Relaxed surfaces of Ni3In2Se2 (R-3m)

Miller indices refer to the conventional cell with roughly a = 5.4 Å, c = 14.0 Å. A slab's termination, or an adsorbate's site, needn't be the most stable one. Unless it was free, the lattice is the bulk crystal's, which may come from another functional.

A (0001) slab (12 In, 18 Ni and 12 Se atoms), relaxed in PBEsol:
42
Lattice="5.3452 0 0 0 9.2581 0 0 0 28.4128" pbc="T T F"
In 0 0.024 7.224
Se 0 3.197 7.835
Se 2.673 7.598 7.803
Ni 0 1.588 9.509
In 2.673 1.567 9.466
In 0 6.158 9.475
Ni 1.376 8.47 9.52
Ni 3.97 8.47 9.52
Ni 1.291 3.833 9.608
Ni 4.054 3.833 9.608
Ni 2.673 6.223 9.623
Se 0 0.008 11.114
Se 2.673 4.62 11.183
In 0 3.089 11.889
In 2.673 7.712 11.883
Se 2.673 1.532 12.533
Se 0 6.182 12.551
In 0 0 14.206
Ni 2.673 0 14.206
Ni 1.337 2.31 14.196
Ni 4.008 2.31 14.196
Ni 0 4.629 14.206
In 2.673 4.629 14.206
Ni 1.337 6.948 14.217
Ni 4.008 6.948 14.217
Se 0 3.077 15.862
Se 2.673 7.726 15.88
In 2.673 1.546 16.53
In 0 6.169 16.524
Se 2.673 4.638 17.23
Se 0 9.25 17.298
Ni 2.673 3.036 18.79
Ni 1.291 5.425 18.805
Ni 4.054 5.425 18.805
Ni 1.376 0.789 18.892
Ni 3.97 0.789 18.892
In 0 3.1 18.938
Ni 0 7.67 18.904
In 2.673 7.691 18.947
Se 2.673 1.66 20.61
Se 0 6.061 20.578
In 0 9.234 21.189

A (0001) slab (6 In, 9 Ni and 6 Se atoms), relaxed in PBEsol with the first 7 atoms held:
21
Lattice="5.3452 0 0 -2.6726 4.6291 0 0 0 27.7302" pbc="T T F"
In 0 3.086 11.861
Se 2.673 1.543 12.544
In 0 0 14.206
Ni 2.673 0 14.206
Ni -1.336 2.315 14.206
Ni 1.336 2.315 14.206
Se 0 3.086 15.869
In 0 0 7.208
Se 0 3.086 7.759
In 2.673 1.543 9.526
Ni 0 1.585 9.539
Ni -1.3 3.836 9.539
Ni 1.3 3.836 9.539
Se 0 0 11.128
In 2.673 1.543 16.527
Se 0 0 17.239
Ni 1.382 0.798 18.819
Ni 3.963 0.798 18.819
Ni 2.673 3.033 18.819
In 0 3.086 19.011
Se 2.673 1.543 20.545
